Relaxed structures from a DFT study of these cases:
- the etch step (*Ge)GeF3 + F2(g) → *GeF + GeF4(g) (F2 breaking the last Ge-Ge back bond; once the site has reacted with 2 F2) on Si0.5Ge0.5(100)-(2×1), with one F on each dimer atom
- the etch step F2(g) → F (on a further Si) + F (on its neighbour Ge and a further Si), with the surface's Ge-Si parted (the first reaction of F2 near the Ge-Ge back bond of (*Ge)GeF3; once the site has reacted with 2 F2) on Si0.5Ge0.5(100)-(2×1), with one F on each dimer atom

They can include metastable forms and reference structures, such as a clean host or a free molecule. Learned potentials proposed many of the starting structures, and made any amorphous part.

A slab (F12Ge28H16Si28), relaxed in r2SCAN+rVV10 with the first 32 atoms held:
84
Lattice="11.0667 0 0 0 11.0667 0 0 0 25" pbc="T T F"
H 3.598 0.842 6.015
H 9.121 0.841 6.005
H 4.704 1.916 6.021
H 10.257 1.954 6.036
H 0.807 3.582 6.037
H 6.372 3.599 6.016
H 1.93 4.685 6.029
H 7.483 4.721 6.046
H 9.133 6.326 6.044
H 3.584 6.371 6
H 4.724 7.489 6.036
H 10.237 7.505 6.044
H 0.831 9.102 6.049
H 6.342 9.119 6.042
H 1.928 10.234 6.016
H 7.467 10.225 6.018
Ge 2.767 0 6.959
Ge 8.3 0 6.959
Si 0 2.767 6.959
Ge 5.533 2.767 6.959
Ge 2.767 5.533 6.959
Si 8.3 5.533 6.959
Si 0 8.3 6.959
Si 5.533 8.3 6.959
Si 1.383 1.383 8.343
Ge 6.917 1.383 8.343
Si 4.15 4.15 8.343
Ge 9.683 4.15 8.343
Si 1.383 6.917 8.343
Si 6.917 6.917 8.343
Ge 4.15 9.683 8.343
Ge 9.683 9.683 8.343
Si 5.534 0 9.711
Si 2.739 2.805 9.683
Si 0.028 5.523 9.708
Ge 5.537 5.534 9.73
Ge 2.757 8.278 9.745
Si 8.274 8.265 9.669
Ge 0.005 0.047 9.757
Ge 8.326 2.75 9.786
Ge 4.16 1.429 11.046
Ge 9.644 6.885 11.049
Si 1.352 4.133 11.101
Si 6.948 4.176 11.087
Ge 6.873 9.604 11.066
Si 1.407 9.713 11.06
Si 9.702 1.396 11.205
Ge 4.159 6.909 11.224
Si 2.775 0.017 12.372
Ge 0.001 8.334 12.381
Si 0.036 2.765 12.547
Ge 5.599 2.838 12.488
Si 8.236 5.533 12.468
Ge 8.333 10.941 12.47
Ge 2.714 5.465 12.582
Si 5.551 8.312 12.616
Ge 6.811 1.165 13.824
Si 1.433 1.324 13.812
Si 4.103 9.782 13.822
Ge 9.778 4.312 13.856
Si 6.959 6.893 13.925
Ge 1.363 7.015 13.911
Si 9.758 9.653 13.878
Ge 4.188 4.13 14.005
F 8.258 1.661 14.869
Si 0.444 10.667 15.049
Ge 3.259 2.179 15.13
Si 10.634 6.138 15.145
Ge 8.845 7.819 15.112
Ge 2.223 8.969 15.066
Si 4.98 0.413 15.168
Si 5.332 5.802 15.261
F 4.221 6.963 15.343
F 6.691 3.451 15.516
Ge 8.436 3.615 15.751
F 8.304 5.24 16.438
F 0.068 0.033 16.533
F 11.064 5.653 16.598
F 5.381 11.044 16.641
F 2.74 2.546 16.749
F 8.368 8.325 16.703
F 2.592 8.685 16.742
F 5.614 5.486 16.773
F 8.877 2.743 17.143

A slab (F10Ge27H16Si28), relaxed in r2SCAN+rVV10 with the first 32 atoms held:
81
Lattice="11.0667 0 0 0 11.0667 0 0 0 25" pbc="T T F"
H 3.598 0.842 6.015
H 9.121 0.841 6.006
H 4.704 1.916 6.021
H 10.257 1.954 6.036
H 0.807 3.582 6.037
H 6.372 3.599 6.017
H 1.93 4.685 6.029
H 7.483 4.721 6.046
H 9.133 6.326 6.044
H 3.584 6.371 6
H 4.724 7.488 6.036
H 10.237 7.505 6.044
H 0.831 9.102 6.049
H 6.342 9.119 6.042
H 1.928 10.234 6.017
H 7.467 10.225 6.018
Ge 2.767 0 6.959
Ge 8.3 0 6.959
Si 0 2.767 6.959
Ge 5.533 2.767 6.959
Ge 2.767 5.533 6.959
Si 8.3 5.533 6.959
Si 0 8.3 6.959
Si 5.533 8.3 6.959
Si 1.383 1.383 8.343
Ge 6.917 1.383 8.343
Si 4.15 4.15 8.343
Ge 9.683 4.15 8.343
Si 1.383 6.917 8.343
Si 6.917 6.917 8.343
Ge 4.15 9.683 8.343
Ge 9.683 9.683 8.343
Si 5.531 0.007 9.719
Si 2.756 2.789 9.7
Si 0.047 5.516 9.697
Ge 5.533 5.521 9.73
Ge 2.75 8.279 9.743
Si 8.257 8.308 9.655
Ge 11.065 0.038 9.762
Ge 8.325 2.744 9.784
Ge 9.687 6.955 10.959
Ge 4.194 1.431 11.096
Si 1.356 4.113 11.111
Si 6.952 4.168 11.084
Ge 6.878 9.645 11.097
Si 1.41 9.711 11.071
Si 9.686 1.379 11.209
Ge 4.141 6.899 11.214
Si 8.277 5.625 12.308
Si 2.77 0.008 12.386
Ge 0.009 8.322 12.397
Si 0.015 2.743 12.54
Ge 5.681 2.809 12.558
Ge 2.718 5.442 12.6
Si 5.52 8.317 12.585
Ge 8.319 10.98 12.554
Ge 9.669 4.323 13.738
Si 1.402 1.296 13.823
Si 6.962 6.892 13.802
Si 4.034 9.697 13.826
Ge 1.265 6.895 13.946
Si 9.754 9.627 13.898
Ge 6.825 1.137 14.028
Ge 4.203 4.091 14.002
F 8.261 3.545 14.491
Ge 3.231 2.146 15.129
Ge 8.784 7.791 15.09
Ge 2.179 8.848 15.079
Si 0.451 10.611 15.072
Si 4.889 0.322 15.175
Si 5.561 5.628 15.207
Si 10.496 6.027 15.195
F 7.881 1.319 15.424
F 4.578 6.696 15.865
F 6.358 4.918 16.372
F 0.11 11.028 16.57
F 2.723 2.546 16.746
F 10.856 5.596 16.682
F 8.242 8.227 16.686
F 2.597 8.568 16.745
F 5.233 10.963 16.667

A slab (F10Ge27H16Si28), relaxed in r2SCAN+rVV10 with the first 32 atoms held:
81
Lattice="11.0667 0 0 0 11.0667 0 0 0 25" pbc="T T F"
H 3.598 0.842 6.015
H 9.121 0.841 6.006
H 4.704 1.916 6.021
H 10.257 1.954 6.036
H 0.807 3.582 6.037
H 6.372 3.599 6.017
H 1.93 4.685 6.029
H 7.483 4.721 6.046
H 9.133 6.326 6.044
H 3.584 6.371 6
H 4.724 7.488 6.036
H 10.237 7.505 6.044
H 0.831 9.102 6.049
H 6.342 9.119 6.042
H 1.928 10.234 6.017
H 7.467 10.225 6.018
Ge 2.767 0 6.959
Ge 8.3 0 6.959
Si 0 2.767 6.959
Ge 5.533 2.767 6.959
Ge 2.767 5.533 6.959
Si 8.3 5.533 6.959
Si 0 8.3 6.959
Si 5.533 8.3 6.959
Si 1.383 1.383 8.343
Ge 6.917 1.383 8.343
Si 4.15 4.15 8.343
Ge 9.683 4.15 8.343
Si 1.383 6.917 8.343
Si 6.917 6.917 8.343
Ge 4.15 9.683 8.343
Ge 9.683 9.683 8.343
Si 2.733 2.804 9.634
Si 0.029 5.531 9.704
Ge 5.538 5.535 9.727
Ge 2.751 8.279 9.745
Si 8.267 8.285 9.724
Si 5.547 11.054 9.711
Ge 0.002 0.038 9.765
Ge 8.329 2.742 9.783
Ge 4.074 1.368 10.963
Si 1.422 4.168 11.046
Si 6.913 4.135 11.073
Ge 9.625 6.834 11.085
Si 1.381 9.68 11.075
Si 9.737 1.427 11.211
Ge 4.176 6.934 11.218
Ge 6.929 9.716 11.172
Ge 5.454 2.781 12.34
Si 0.151 2.789 12.449
Ge 11.027 8.32 12.412
Si 2.769 11.034 12.375
Si 8.234 5.405 12.501
Ge 2.727 5.499 12.587
Si 5.577 8.325 12.608
Ge 8.365 0.067 12.662
Si 1.437 1.309 13.782
Si 4.119 9.749 13.835
Ge 6.694 1.422 13.896
Ge 9.892 4.196 13.866
Si 6.971 6.86 13.861
Ge 1.32 6.983 13.945
Si 9.76 9.663 13.943
Ge 4.185 4.095 13.95
F 7.1 2.846 14.878
F 9.548 2.873 14.986
Ge 3.234 2.172 15.115
Ge 8.818 7.783 15.108
Ge 2.244 8.928 15.083
Si 0.485 10.658 15.07
Si 4.951 0.414 15.168
Si 5.497 5.632 15.215
Si 10.595 6.069 15.202
F 4.43 6.693 15.754
F 6.202 5.002 16.477
F 0.157 0.03 16.564
F 5.351 11.054 16.647
F 2.699 2.588 16.719
F 10.944 5.667 16.699
F 8.293 8.195 16.718
F 2.63 8.636 16.755

A slab (F12Ge28H16Si28), relaxed in r2SCAN+rVV10 with the first 32 atoms held:
84
Lattice="11.0667 0 0 0 11.0667 0 0 0 27.5" pbc="T T F"
H 3.598 0.842 6.015
H 9.121 0.841 6.005
H 4.704 1.916 6.021
H 10.257 1.954 6.036
H 0.807 3.582 6.037
H 6.372 3.599 6.017
H 1.93 4.685 6.029
H 7.483 4.721 6.046
H 9.133 6.326 6.044
H 3.584 6.371 6
H 4.724 7.489 6.036
H 10.237 7.505 6.044
H 0.831 9.102 6.049
H 6.342 9.119 6.042
H 1.928 10.234 6.017
H 7.467 10.225 6.018
Ge 2.767 0 6.959
Ge 8.3 0 6.959
Si 0 2.767 6.959
Ge 5.533 2.767 6.959
Ge 2.767 5.533 6.959
Si 8.3 5.533 6.959
Si 0 8.3 6.959
Si 5.533 8.3 6.959
Si 1.383 1.383 8.343
Ge 6.917 1.383 8.343
Si 4.15 4.15 8.343
Ge 9.683 4.15 8.343
Si 1.383 6.917 8.343
Si 6.917 6.917 8.343
Ge 4.15 9.683 8.343
Ge 9.683 9.683 8.343
Si 5.539 0.004 9.717
Si 2.76 2.795 9.655
Si 0.035 5.527 9.701
Ge 5.531 5.529 9.729
Ge 2.752 8.275 9.746
Si 8.262 8.288 9.696
Ge 11.063 0.039 9.759
Ge 8.324 2.744 9.786
Ge 4.135 1.41 11.04
Si 1.431 4.161 11.045
Ge 9.63 6.865 11.048
Si 6.918 4.146 11.083
Si 1.386 9.691 11.063
Ge 6.905 9.685 11.129
Si 9.718 1.413 11.208
Ge 4.164 6.917 11.224
Si 0.147 2.777 12.429
Ge 11.034 8.319 12.394
Si 2.758 11.054 12.366
Ge 5.535 2.827 12.48
Si 8.219 5.483 12.457
Ge 2.73 5.472 12.61
Si 5.555 8.329 12.592
Ge 8.345 11.054 12.601
Ge 9.874 4.257 13.745
Si 1.423 1.313 13.784
Si 4.043 9.704 13.806
Ge 6.738 1.267 13.919
Si 6.936 6.884 13.873
Ge 1.28 6.954 13.939
Si 9.746 9.639 13.916
Ge 4.181 4.109 14.056
F 9.343 2.79 14.723
Si 4.903 0.339 15.118
Ge 3.231 2.135 15.138
Ge 8.795 7.782 15.106
Ge 2.173 8.915 15.068
Si 0.443 10.664 15.052
Si 10.545 6.046 15.192
Si 5.359 5.818 15.26
F 4.196 6.928 15.344
F 7.573 4.378 15.44
Ge 7.409 2.647 15.786
F 0.083 0.046 16.536
F 5.829 2.791 16.548
F 5.359 10.948 16.572
F 2.662 2.485 16.74
F 10.889 5.595 16.674
F 8.299 8.226 16.713
F 2.564 8.652 16.743
F 5.724 5.594 16.772
F 8.397 2.319 17.131

A slab (F14Ge28H16Si28), relaxed in r2SCAN+rVV10 with the first 32 atoms held:
86
Lattice="11.0667 0 0 0 11.0667 0 0 0 27.5" pbc="T T F"
H 3.598 0.842 6.015
H 9.121 0.841 6.005
H 4.704 1.916 6.021
H 10.257 1.954 6.036
H 0.807 3.582 6.037
H 6.372 3.599 6.017
H 1.93 4.685 6.029
H 7.483 4.721 6.046
H 9.133 6.326 6.044
H 3.584 6.371 6
H 4.724 7.489 6.036
H 10.237 7.505 6.044
H 0.831 9.102 6.049
H 6.342 9.119 6.042
H 1.928 10.234 6.017
H 7.467 10.225 6.018
Ge 2.767 0 6.959
Ge 8.3 0 6.959
Si 0 2.767 6.959
Ge 5.533 2.767 6.959
Ge 2.767 5.533 6.959
Si 8.3 5.533 6.959
Si 0 8.3 6.959
Si 5.533 8.3 6.959
Si 1.383 1.383 8.343
Ge 6.917 1.383 8.343
Si 4.15 4.15 8.343
Ge 9.683 4.15 8.343
Si 1.383 6.917 8.343
Si 6.917 6.917 8.343
Ge 4.15 9.683 8.343
Ge 9.683 9.683 8.343
Si 5.539 0.003 9.717
Si 2.759 2.795 9.655
Si 0.034 5.527 9.701
Ge 5.532 5.529 9.731
Ge 2.754 8.274 9.745
Si 8.262 8.287 9.695
Ge 11.062 0.041 9.759
Ge 8.323 2.746 9.787
Ge 4.135 1.41 11.038
Si 1.428 4.159 11.044
Ge 9.628 6.865 11.047
Si 6.921 4.149 11.088
Si 1.388 9.693 11.059
Ge 6.904 9.682 11.128
Si 9.718 1.416 11.209
Ge 4.165 6.915 11.226
Si 0.145 2.78 12.434
Ge 11.036 8.319 12.384
Si 2.758 11.054 12.365
Ge 5.535 2.825 12.478
Si 8.222 5.486 12.466
Ge 2.727 5.471 12.608
Si 5.556 8.325 12.596
Ge 8.343 11.053 12.596
Si 1.422 1.313 13.784
Ge 9.873 4.259 13.758
Si 4.039 9.7 13.804
Ge 6.732 1.259 13.913
Si 6.937 6.884 13.887
Ge 1.274 6.953 13.931
Si 9.75 9.638 13.905
Ge 4.177 4.105 14.05
F 9.341 2.788 14.729
Si 0.441 10.662 15.048
Si 4.899 0.332 15.116
Ge 3.23 2.132 15.138
Ge 8.8 7.793 15.109
Ge 2.169 8.911 15.065
Si 10.551 6.049 15.205
Si 5.352 5.81 15.26
F 4.193 6.925 15.34
F 7.549 4.357 15.422
Ge 7.402 2.628 15.784
F 0.078 0.04 16.532
F 5.833 2.771 16.564
F 5.359 10.94 16.569
F 2.663 2.484 16.74
F 10.948 5.599 16.674
F 8.303 8.325 16.696
F 2.559 8.646 16.739
F 5.696 5.568 16.774
F 8.396 2.259 17.117
F 8.335 6.116 17.792
F 8.422 4.754 18.123

A slab (F14Ge28H16Si28), relaxed in r2SCAN+rVV10 with the first 32 atoms held:
86
Lattice="11.0667 0 0 0 11.0667 0 0 0 27.5" pbc="T T F"
H 3.598 0.842 6.015
H 9.121 0.841 6.005
H 4.704 1.916 6.021
H 10.257 1.954 6.036
H 0.807 3.582 6.037
H 6.372 3.599 6.017
H 1.93 4.685 6.029
H 7.483 4.721 6.046
H 9.133 6.326 6.044
H 3.584 6.371 6
H 4.724 7.489 6.036
H 10.237 7.505 6.044
H 0.831 9.102 6.049
H 6.342 9.119 6.042
H 1.928 10.234 6.017
H 7.467 10.225 6.018
Ge 2.767 0 6.959
Ge 8.3 0 6.959
Si 0 2.767 6.959
Ge 5.533 2.767 6.959
Ge 2.767 5.533 6.959
Si 8.3 5.533 6.959
Si 0 8.3 6.959
Si 5.533 8.3 6.959
Si 1.383 1.383 8.343
Ge 6.917 1.383 8.343
Si 4.15 4.15 8.343
Ge 9.683 4.15 8.343
Si 1.383 6.917 8.343
Si 6.917 6.917 8.343
Ge 4.15 9.683 8.343
Ge 9.683 9.683 8.343
Si 5.539 0.005 9.716
Si 2.76 2.795 9.655
Si 0.035 5.527 9.7
Ge 5.532 5.528 9.731
Ge 2.752 8.274 9.746
Si 8.262 8.289 9.694
Ge 11.062 0.04 9.759
Ge 8.324 2.744 9.787
Ge 4.136 1.411 11.041
Si 1.429 4.159 11.045
Ge 9.63 6.867 11.044
Si 6.92 4.145 11.087
Si 1.385 9.692 11.062
Ge 6.904 9.685 11.126
Si 9.718 1.413 11.21
Ge 4.164 6.915 11.224
Si 0.145 2.778 12.432
Ge 11.033 8.319 12.39
Si 2.757 11.054 12.366
Ge 5.537 2.825 12.483
Si 8.224 5.487 12.456
Ge 2.729 5.47 12.609
Si 5.554 8.33 12.589
Ge 8.345 11.05 12.602
Si 1.421 1.312 13.785
Ge 9.873 4.258 13.751
Si 4.038 9.699 13.804
Ge 6.734 1.255 13.921
Si 6.937 6.888 13.869
Ge 1.274 6.95 13.932
Si 9.745 9.633 13.918
Ge 4.179 4.108 14.055
F 9.331 2.792 14.724
Si 4.897 0.331 15.118
Ge 3.23 2.132 15.138
Ge 8.794 7.778 15.114
Ge 2.169 8.909 15.065
Si 0.442 10.661 15.051
Si 10.549 6.043 15.2
Si 5.362 5.818 15.251
F 4.195 6.925 15.343
F 7.515 4.365 15.361
Ge 7.394 2.644 15.784
F 0.082 0.042 16.535
F 5.818 2.793 16.553
F 5.354 10.944 16.573
F 2.666 2.479 16.743
F 10.932 5.601 16.674
F 8.29 8.234 16.717
F 2.559 8.645 16.74
F 5.739 5.602 16.763
F 8.39 2.383 17.139
F 8.202 5.3 17.892
F 9.145 4.899 18.843

A slab (F14Ge28H16Si28), relaxed in r2SCAN+rVV10 with the first 32 atoms held:
86
Lattice="11.0667 0 0 0 11.0667 0 0 0 27.5" pbc="T T F"
H 3.598 0.842 6.015
H 9.121 0.841 6.005
H 4.704 1.916 6.021
H 10.257 1.954 6.036
H 0.807 3.582 6.037
H 6.372 3.599 6.017
H 1.93 4.685 6.029
H 7.483 4.721 6.046
H 9.133 6.326 6.044
H 3.584 6.371 6
H 4.724 7.489 6.036
H 10.237 7.505 6.044
H 0.831 9.102 6.049
H 6.342 9.119 6.042
H 1.928 10.234 6.017
H 7.467 10.225 6.018
Ge 2.767 0 6.959
Ge 8.3 0 6.959
Si 0 2.767 6.959
Ge 5.533 2.767 6.959
Ge 2.767 5.533 6.959
Si 8.3 5.533 6.959
Si 0 8.3 6.959
Si 5.533 8.3 6.959
Si 1.383 1.383 8.343
Ge 6.917 1.383 8.343
Si 4.15 4.15 8.343
Ge 9.683 4.15 8.343
Si 1.383 6.917 8.343
Si 6.917 6.917 8.343
Ge 4.15 9.683 8.343
Ge 9.683 9.683 8.343
Si 5.543 0.004 9.717
Si 2.763 2.794 9.654
Si 0.034 5.529 9.7
Ge 5.533 5.526 9.731
Ge 2.75 8.275 9.745
Si 8.263 8.29 9.695
Ge 11.058 0.04 9.76
Ge 8.321 2.743 9.786
Ge 4.143 1.412 11.039
Si 1.43 4.159 11.039
Ge 9.631 6.87 11.047
Si 6.918 4.139 11.089
Si 1.379 9.69 11.062
Ge 6.914 9.691 11.131
Si 9.708 1.408 11.212
Ge 4.166 6.92 11.219
Si 0.137 2.777 12.418
Si 8.22 5.486 12.45
Ge 11.026 8.325 12.404
Si 2.758 11.055 12.351
Ge 5.545 2.814 12.496
Ge 2.733 5.471 12.598
Si 5.562 8.334 12.583
Ge 8.345 11.051 12.63
Ge 9.87 4.255 13.737
Si 1.42 1.316 13.761
Si 4.046 9.706 13.786
Ge 1.281 6.943 13.926
Si 6.94 6.89 13.863
Ge 6.731 1.251 13.964
Ge 4.184 4.119 14.046
Si 9.752 9.64 13.955
F 9.318 2.803 14.719
Ge 2.193 8.895 15.046
Si 0.487 10.654 15.043
Si 4.851 0.348 15.121
Ge 3.207 2.159 15.118
Ge 8.802 7.758 15.115
Si 10.556 6.033 15.186
F 7.477 4.385 15.336
Si 5.37 5.822 15.252
F 4.204 6.932 15.337
Ge 7.384 2.673 15.81
F 0.236 0.038 16.554
F 5.801 2.788 16.57
F 5.172 10.95 16.612
F 2.631 2.503 16.719
F 10.905 5.583 16.667
F 8.298 8.102 16.744
F 2.573 8.644 16.725
F 5.728 5.601 16.766
F 7.542 10.843 16.953
F 8.95 10.883 16.95
F 8.394 2.568 17.174
